Relaxed structures: amorphous As10Se77Te13

A learned potential made each cell by melting and quenching, and DFT then relaxed it at 0 K.

A cell of the glass, with its volume free (As10Se77Te13), relaxed in r2SCAN+rVV10:
100
Lattice="14.6414 0 0 0 14.6414 0 0 0 14.6414" pbc="T T T"
Se 7.426 12.125 0.019
Se 1.798 13.089 0.276
Se 10.553 9.988 0.395
Se 5.937 10.276 0.421
Te 9.377 7.721 0.55
Se 14.482 7.291 0.677
Se 4.664 2.939 0.971
Se 5.193 0.623 1.323
Se 9.213 11.646 1.433
Se 1.996 6.834 1.495
As 7.598 0.455 1.58
Se 10.91 0.377 2.002
Se 13.759 10.799 1.953
Se 0.578 3.38 2.096
Se 11.277 3.857 2.274
Se 13.508 8.519 2.422
Se 1.779 1.425 2.637
As 6.8 9.73 2.631
Se 4.303 4.004 3.029
Se 9.368 7.032 2.979
Se 1.193 11.294 2.989
Se 7.711 2.351 3.09
Se 4.689 8.697 3.14
Se 6.325 5.29 3.243
Se 14.399 0.238 3.28
Se 11.368 5.845 3.453
Se 11.829 13.514 3.64
Te 10.12 2.206 3.934
Se 3.103 13.511 3.931
Se 5.946 11.531 3.954
Se 0.659 4.575 4.092
Se 10.425 10.366 4.513
Se 7.642 13.157 4.473
Se 5.519 7.007 4.571
As 0.781 13.141 4.615
Te 4.352 0.757 5.141
Se 13.556 3.533 5.408
Se 9.168 4.088 5.694
Se 10.827 13.764 5.789
Se 12.975 8.557 5.948
Se 12.208 10.834 5.861
Te 8.614 9.384 6.235
Se 7.987 2.162 6.487
Te 6.269 13.874 6.498
Se 0.519 9.15 6.62
Se 2.298 6.465 6.652
As 13.383 5.479 6.803
Se 1.038 0.898 6.866
Se 11.926 0.869 6.95
Se 4.065 5.069 7.343
Se 2.993 10.861 7.272
Se 11 5.871 7.355
Se 5.667 8.545 7.397
As 13.847 14.199 7.682
As 2.83 14.142 7.795
Se 9.596 10.378 8.263
Se 8.874 12.728 8.397
Se 7.33 5.547 8.588
Se 8.613 1.707 8.747
As 4.895 10.409 8.742
Se 1.733 12.183 8.775
Se 13.984 4.392 8.896
As 5.191 6.643 8.854
Se 0.427 8.896 8.943
Te 11.684 7.778 8.983
Te 1.542 6.596 9.3
Te 11.548 3.663 9.463
Se 3.27 0.948 9.681
As 5.54 0.137 9.751
Se 14.237 0.499 9.878
Se 6.674 2.256 10.032
Se 12.362 11.902 10.023
Se 3.601 9.164 10.379
Se 8.779 12.839 10.738
Se 7.729 5.283 10.879
Te 12.056 14.3 10.939
Te 7.3 10.628 11.179
Se 11.044 6.915 11.304
Se 8.735 7.313 11.523
Se 12.544 2.773 11.727
Se 5.418 8.581 11.738
As 3.684 4.79 11.774
Se 0.834 6.918 11.874
Se 11.367 10.935 11.944
Se 5.183 11.986 12.02
Se 1.209 4.596 12.106
Se 0.508 10.481 12.094
Se 5.872 14.179 12.057
Se 4.414 2.622 12.253
Se 13.114 9.363 12.475
Se 2.197 14.021 12.739
Se 10.976 3.534 13.298
Te 1.682 1.742 13.363
Se 13.223 13.756 13.406
Se 10.152 1.344 13.796
Se 4.629 5.547 13.858
Se 7.836 1.525 14.044
Te 2.099 10.721 14.053
Se 13.797 1.124 14.254
Te 3.59 7.813 14.341

A cell of the glass, with its volume free (As10Se77Te13), relaxed in r2SCAN+rVV10:
100
Lattice="14.5403 0 0 0 14.5403 0 0 0 14.5403" pbc="T T T"
Se 1.952 6.27 0.164
Se 5.268 13.592 0.212
Te 5.119 3.525 0.289
Se 6.941 9.072 0.393
Te 9.395 7.699 0.616
Se 7.032 5.181 0.704
Se 10.815 12.525 0.784
Se 12.102 7.243 0.862
Se 3.719 10.699 1.115
As 1.5 2.132 1.208
Se 0.921 8.092 1.215
Se 12.4 4.969 1.377
Se 13.668 1.677 1.536
Se 8.774 3.919 1.714
Se 2.315 12.541 1.667
Se 10.553 14.422 2.136
Se 11.792 10.91 2.249
Se 2.698 9.043 2.428
Se 8.264 0.164 2.504
Se 1.456 4.141 2.543
As 7.81 10.696 2.714
Se 4.908 0.463 2.818
Se 9.319 8.881 3.116
Se 13.743 11.898 3.082
Se 5.836 7.544 3.174
Te 3.891 4.186 3.607
Te 14.306 0.759 3.815
Se 5.946 9.683 4.04
Se 7.694 6.394 4.15
Te 12.195 7.889 4.16
Se 5.523 13.269 4.247
Se 3.981 1.915 4.642
Se 9.928 2.47 4.699
Se 8.856 11.792 4.761
As 7.818 13.93 4.794
Se 6.71 4.41 4.907
Se 13.899 6.289 5.087
Se 1.453 7.528 5.112
Se 2.152 11.792 5.109
Se 0.233 2.948 5.175
Se 13.03 12.524 5.279
Se 10.937 0.595 5.552
Se 11.296 4.279 5.608
Se 11.433 9.299 6.221
Se 2.768 6.158 6.349
As 1.539 13.804 6.396
Se 13.391 10.553 6.495
Te 3.58 10.527 6.729
Se 7.124 10.459 6.952
Se 8.9 7.205 7.061
Se 14.038 2.292 7.258
Se 6.783 2.291 7.392
Se 3.579 14.45 7.549
Te 5.63 4.683 7.569
Se 9.835 0.207 7.687
Se 11.885 3.512 7.663
Te 6.549 7.858 7.739
Se 1.752 9.292 8.151
Se 0.704 12.809 8.431
Se 2.87 7.355 8.601
Se 7.806 11.762 8.72
Se 11.732 13.791 8.665
Se 9.114 4.728 8.855
Se 12.101 6.66 8.871
Se 6.109 1.108 9.207
Te 10.042 10.445 9.219
As 9.764 6.985 9.374
As 2.65 13.648 9.622
Te 12.935 8.93 9.675
Se 4.067 11.686 9.812
Se 0.894 2.414 10.135
Te 4.988 4.35 10.368
Se 8.315 0.604 10.624
Se 13.131 2.5 10.685
Se 9.624 3.429 10.725
As 12.594 0.155 10.766
Se 6.619 6.024 11.273
Se 6.962 9.581 11.32
Se 10.48 11.645 11.401
Se 0.06 11.877 11.6
Se 14.439 6.221 11.779
Se 6.936 13.598 11.753
Se 1.973 1.559 12.036
Se 4.892 8.825 12.022
Se 13.143 8.138 12.143
Se 1.257 9.94 12.179
Te 10.559 0.44 12.345
Te 3.629 11.116 12.299
Se 2.086 6.808 12.391
As 8.264 4.585 12.494
Se 9.788 6.365 12.651
Se 5.824 2.237 12.775
Se 10.161 9.884 13.05
As 7.842 10.622 13.393
Se 1.554 3.306 13.605
Se 14.153 12.951 13.653
As 6.999 0.249 13.833
Se 11.924 3.837 13.963
Se 1.806 13.645 14.212
Se 9.766 2.786 14.462

A cell of the glass, with its volume free (As10Se77Te13), relaxed in r2SCAN+rVV10:
100
Lattice="14.6453 0 0 0 14.6453 0 0 0 14.6453" pbc="T T T"
Te 6.099 0.282 0.041
Se 12.614 0.105 0.112
Te 10.116 9.304 0.187
Se 3.752 10.874 0.222
As 5.3 7.736 0.544
Se 13.957 3.929 0.877
Se 14.424 10.778 0.858
Se 1.109 13.657 1.431
Se 10.492 5.843 1.542
Se 2.452 1.011 1.643
Se 9.535 1.083 1.639
Se 5.798 4.316 1.646
Se 12.418 11.844 1.554
Se 7.19 1.091 2.178
Te 12.86 7.63 2.424
Se 2.269 6.316 2.607
As 3.054 11.193 2.613
Se 4.806 12.892 2.589
Se 0.212 9.327 2.651
Se 9.797 10.204 2.814
Se 2.232 3.904 2.897
Se 4.295 9.224 3.338
Se 10.504 14.456 3.344
Se 3.666 0.121 3.444
Se 7.481 10.022 3.361
Se 5.782 5.633 3.591
Te 13.525 1.923 3.785
Se 8.046 6.166 4.013
Se 9.021 4.026 4.31
Se 11.545 8.324 4.53
Se 1.238 7.063 4.568
Se 13.771 4.276 4.681
Se 11.306 1.311 4.974
Se 7.144 11.711 4.956
Se 12.616 12.087 4.999
Se 2.894 3.614 5.073
Se 1.017 13.546 5.446
Te 3.231 8.524 5.538
Se 2.344 11.598 5.524
Se 7.718 1.004 5.596
As 7.428 3.366 5.992
Se 10.891 11.132 6.254
As 0.821 4.04 6.401
Se 12.612 7.477 6.486
Se 0.317 1.723 6.896
As 13.937 12.71 6.925
Se 7.336 10.617 7.037
Te 0.37 10.272 7.147
Se 9.848 13.051 7.094
Se 10.999 5.851 7.182
Te 3.968 0.629 7.393
Se 5.123 10.133 7.635
Te 6.608 0.075 7.695
Se 7.684 7.292 7.882
Te 12.568 4.069 8.04
Se 2.188 6.993 8.132
Se 8.443 3.648 8.151
Se 3.872 2.993 8.445
As 6.544 5.204 8.448
Se 13.218 9.431 8.939
Se 2.488 12.097 9.01
Se 0.908 1.822 9.226
Se 10.835 13.614 9.165
As 4.913 11.96 9.26
Se 4.214 7.207 9.398
As 8.86 6.789 9.899
As 0.995 6.998 10.285
Se 13.694 1.028 10.353
Se 11.973 4.218 10.542
Se 14.039 13.299 10.538
Se 8.747 9.073 10.578
Se 4.483 2.79 10.716
Se 9.853 12.218 10.732
Se 6.857 5.634 10.808
Se 7.737 13.4 10.926
Se 2.993 5.865 11.07
Se 1.623 9.209 11.068
Se 14.084 10.078 11.057
Se 5.283 10.476 11.091
Se 11.658 6.515 11.179
Te 1.966 13.322 11.215
Se 8.931 3.017 11.787
Se 4.781 14.051 11.751
Se 10.643 9.179 11.94
Se 2.614 2.147 12.038
Te 10.084 0.823 12.234
Se 1.077 3.95 12.289
As 6.175 12.276 12.445
Te 13.304 7.248 13.09
Se 6.77 8.167 13.292
Se 12.169 1.915 13.373
Se 5.838 2.644 13.675
Se 7.967 3.594 13.856
Se 0.116 13.881 14
Se 11.182 11.615 14.247
Te 11.865 5.088 14.308
Se 7.697 10.073 14.252
Se 3.229 8.664 14.361
Se 1.177 4.865 14.498
Se 4.588 5.552 14.582

A cell of the glass, with its volume free (As10Se77Te13), relaxed in r2SCAN+rVV10:
100
Lattice="14.6253 0 0 0 14.6253 0 0 0 14.6253" pbc="T T T"
Se 11.406 8.55 0.082
Se 4.42 4.857 0.439
Te 3.725 1.859 0.66
Se 13.804 12.309 0.792
Te 6.989 4.762 0.935
Se 1.093 9.228 0.86
Te 10.506 1.875 1.092
Se 10.326 4.709 1.079
As 1.631 6.899 1.173
Se 4.072 7.081 1.238
Se 7.24 13.055 1.255
Se 13.959 4.23 1.438
Se 9.983 7.496 1.595
Se 2.871 12.798 1.593
As 9.559 13.12 1.995
Se 0.702 13.59 2.014
Se 12.562 1.731 2.631
Se 1.211 3.427 2.802
As 14.504 9.539 2.927
Se 4.8 10.249 2.872
Se 9.798 10.939 3.013
Se 3.807 1.593 3.151
Se 13.554 7.328 3.328
Se 11.947 14.355 3.804
Se 6.058 1.507 3.853
Te 11.169 7.86 3.923
Se 9.58 14.452 4.035
Se 9.745 4.063 4.116
Se 8.387 5.982 4.226
Se 6.554 9.284 4.164
Se 6.496 13.887 4.227
Se 3.048 10.855 4.32
Se 1.615 8.985 4.54
Te 4.279 6.766 4.565
Se 8.175 10.919 4.705
Te 6.101 4.79 4.812
Se 1.003 4.347 4.912
Se 2.067 14.174 5.308
Se 14.141 2.921 6.09
Se 12.802 10.203 6.115
Se 11.45 12.117 6.164
Se 5.206 12.883 6.174
Se 10.513 3.321 6.255
Se 3.011 1.295 6.542
Se 7.766 1.61 6.674
As 12.549 4.641 6.676
Se 4.27 8.183 6.775
Se 1.219 12.634 6.876
Se 9.731 8.469 7.116
Se 12.661 13.914 7.165
As 4.968 0.22 7.568
Se 8.763 6.411 7.755
Se 2.248 7.707 7.839
Te 3.3 11.493 8.039
Se 6.87 3.482 8.066
Te 12.149 8.637 8.12
Se 8.978 0.404 8.253
Se 10.881 1.717 8.728
Se 12.687 4.411 9.081
Se 6.932 7.048 9.088
Se 3.701 13.652 9.347
Se 10.875 11.756 9.44
As 12.55 13.487 9.545
Se 2.932 6.288 9.573
Se 0.358 1.28 9.697
Se 14.537 12.016 9.717
Te 1.01 3.78 9.917
Se 7.318 12.41 9.925
Se 7.657 2.752 10.114
Se 3.491 3.008 10.088
Se 9.89 3.521 10.067
Se 5.811 10.563 10.321
Te 11.037 6.705 10.36
Te 6.077 14.349 11.024
Se 13.725 10.233 11.083
Se 7.655 6.799 11.325
Te 4.129 7.773 11.342
Se 9.319 8.436 11.445
As 1.485 0.117 11.459
Se 11.507 11.008 11.559
Se 13.163 7.172 11.761
Se 3.349 1.649 11.977
Se 2.56 11.339 11.967
Se 2.044 8.986 12.197
Se 8.31 0.32 12.345
As 4.911 11.509 12.39
Se 11.461 14.073 12.964
As 13.781 13.272 13.17
Se 11.423 1.754 13.329
Se 7.419 3.764 13.296
Se 10.552 5.181 13.392
Se 0.308 0.685 13.522
Se 1.367 6.298 13.478
Te 0.238 3.934 13.722
Se 4.958 9.576 13.863
Se 7.881 11.878 13.908
As 12.539 6.451 13.96
Se 7.416 1.473 14.141
Se 7.314 9.652 14.301
Se 3.827 13.979 14.434

A cell of the glass, with its volume free (As10Se77Te13), relaxed in r2SCAN+rVV10:
100
Lattice="14.5866 0 0 0 14.5866 0 0 0 14.5866" pbc="T T T"
Se 5.692 6.79 0.228
As 1.937 2.574 0.259
Se 9.873 13.366 0.36
Se 10.794 4.73 0.611
Se 3.409 11.375 0.97
As 8.919 1.941 1.319
Se 14.411 2.018 1.268
Se 2.631 4.732 1.279
Se 14.467 7.458 1.251
Se 2.171 7.925 1.262
Te 5.422 1.238 1.435
As 7.696 10.393 2.099
Se 13.127 12.025 2.084
Se 10.833 3.064 2.287
Se 11.024 10.963 2.337
Se 9.164 14.38 2.356
Se 7.027 2.746 2.638
Se 7.92 8.085 2.619
As 2.231 9.982 2.584
Te 1.218 0.112 2.688
Se 4.072 4.503 3.122
Se 14.102 4.524 3.303
Se 11.558 8.922 3.276
Se 5.663 11.094 3.271
Se 4.293 9.216 3.655
Se 2.751 12.7 4.066
Te 13.337 13.297 4.385
Se 13.838 6.595 4.483
Se 1.447 1.645 4.781
Se 8.777 8.513 4.779
Te 13.721 2.652 5.031
Se 2.822 4.616 5.092
Se 10.586 5.125 5.085
Se 4.976 0.246 5.489
As 2.741 7.014 5.521
Se 12.363 9.646 5.52
Se 11.535 11.793 5.631
Se 9.011 3.46 5.665
Te 6.405 5.818 5.825
Se 10.48 1.642 5.908
Se 6.778 8.349 6.027
Se 7.181 11.703 6.147
Se 1.722 12.711 6.159
Se 0.501 6.669 6.452
Se 5.517 1.991 6.931
Se 10.562 6.541 6.946
Se 5.184 11.212 7.097
As 3.886 13.296 7.055
Se 13.159 0.543 7.611
Se 3.68 7.256 7.645
Se 14.143 9.854 7.94
Se 1.966 2.931 8.011
As 12.44 5.48 8.032
Se 8.721 11.95 8.121
Se 7.453 1.248 8.165
Se 5.81 5.348 8.231
Se 13.418 12.157 8.225
As 11.104 1.487 8.259
Te 1.346 0.56 8.836
Se 7.98 4.544 9.071
Se 3.753 14.204 9.226
Se 11.407 3.707 9.313
Se 0.918 4.11 9.7
Se 8.868 8.731 9.817
Se 7.276 12.417 9.823
Se 12.112 6.787 10.068
Se 1.315 7.52 10.106
Se 3.07 10.705 10.123
Se 0.078 12.56 10.225
Se 6.755 1.287 10.33
Te 13.692 8.84 10.258
Se 11.17 11.196 10.447
Te 6.694 10.124 10.92
Se 7.114 3.675 10.99
Se 10.059 14.375 11.093
Se 4.615 7.441 11.192
Se 8.463 6.992 11.262
Se 2.592 4.022 11.405
As 2.683 8.875 11.604
Te 12.461 13.383 11.593
Se 13.52 1.326 11.678
Se 4.528 11.557 11.776
Se 10.06 1.938 11.986
Te 1.854 0.331 12.476
Se 4.397 0.188 12.815
Te 10.514 10.443 12.795
Se 4.255 6.069 13.097
Se 1.029 4.159 13.183
Se 8.052 13.54 13.445
As 12.018 1.739 13.498
Se 12.44 4.112 13.578
Se 13.75 7.864 13.647
Se 5.035 2.314 13.689
Te 9.309 7.442 13.713
Te 13.13 10.366 13.705
Se 1.651 11.363 13.982
Se 0.635 13.472 14.299
Se 7.015 10.103 14.395
Se 6.295 12.357 14.431
Se 7.689 5.583 14.465

A cell of the glass, with its volume free (As10Se77Te13), relaxed in r2SCAN+rVV10:
100
Lattice="14.6136 0 0 0 14.6136 0 0 0 14.6136" pbc="T T T"
Se 0.554 10.489 0.077
Se 10.79 14.341 0.216
Se 14.005 1.002 0.591
Se 7.466 7.844 0.623
Te 2.269 8.761 0.896
Te 5.743 12.762 0.868
Se 9.408 12.7 1.018
As 12.94 13.501 1.002
As 4.245 5.707 1.154
Se 14.461 4.815 1.32
Se 6.144 0.674 1.537
Se 6.225 4.374 1.494
Se 3.333 12.484 1.645
Se 13.818 6.996 2.102
Te 7.921 9.721 2.34
Se 12.043 10.112 2.258
As 7.149 6.325 2.535
Te 9.588 5.388 2.702
Se 11.774 2.452 2.862
Se 3.169 2.235 3
Se 10.212 8.946 3.2
Se 9.465 2.411 3.305
Se 12.466 13.723 3.336
Se 3.331 5.926 3.411
Se 4.535 9.087 3.68
Se 6.76 0.367 3.775
Se 1.915 4.046 3.762
Se 9.082 14.608 3.778
Se 12.997 11.457 3.919
Te 3.686 11.913 4.128
As 14.375 6.402 4.367
Se 1.159 9.931 4.719
Se 13.007 2.055 4.822
Se 12.144 5.655 4.937
Se 3.817 1.188 4.998
Se 2.308 14 4.989
Se 7.698 11.622 5.076
Se 14.03 8.504 5.466
Se 9.995 11.482 5.476
Se 3.209 8.947 5.582
Se 7.893 4.881 5.853
Se 7.636 8.323 6.022
Se 12.422 3.829 6.342
Te 10.507 13.789 6.562
Se 4.524 5.134 6.725
As 6.42 10.343 6.763
Te 14.366 13.212 6.891
Se 6.712 1.665 7.339
Se 8.509 3.162 7.317
Se 5.302 13.217 7.37
Se 0.292 1.134 7.508
Se 2.564 6.007 7.494
Te 6.699 6.532 7.536
Se 0.887 9.802 8.322
Se 12.25 12.934 8.272
Se 11.071 5.73 8.382
As 7.357 13.288 8.534
Se 12.237 7.757 8.681
Se 7.793 10.891 8.683
Se 3.238 1.624 8.782
Se 10.49 9.243 9.035
Se 4.934 8.416 9.119
Te 1.667 12.13 9.172
Se 5.576 1.989 9.48
Se 14.054 1.484 9.62
Se 11.723 2.015 9.607
Se 2.364 5.505 9.867
Se 0.23 6.5 9.9
Se 5.588 4.516 10.072
As 5 11.021 10.151
Se 5.581 13.641 10.22
As 1.187 8.698 10.462
Se 8.576 1.758 10.618
Te 11.566 4.411 10.563
Se 8.181 6.784 10.575
Se 9.626 12.934 10.822
Se 2.53 2.316 10.901
Se 5.871 7.224 10.913
As 9.57 8.668 11.274
Se 13.864 9.879 11.3
Se 2.925 11.222 11.324
Se 11.226 7.195 12.044
Se 6.377 10.416 12.097
As 8.719 0.036 12.285
Se 5.883 3.882 12.328
Te 8.436 3.597 12.43
Se 11.016 11.778 12.396
Se 1.162 13.822 12.444
Se 3.021 0.649 12.494
Se 6.398 14.08 12.511
Se 13.98 0.639 12.877
Se 1.924 5.456 13.054
Te 3.165 7.683 13.14
Se 13.568 9.187 13.512
Se 13.55 4.749 13.803
Se 4.902 10.521 13.869
Se 9.65 10.836 13.956
Se 11.362 3.862 14.112
Te 10.046 6.052 14.513
Se 3.134 3.991 14.571
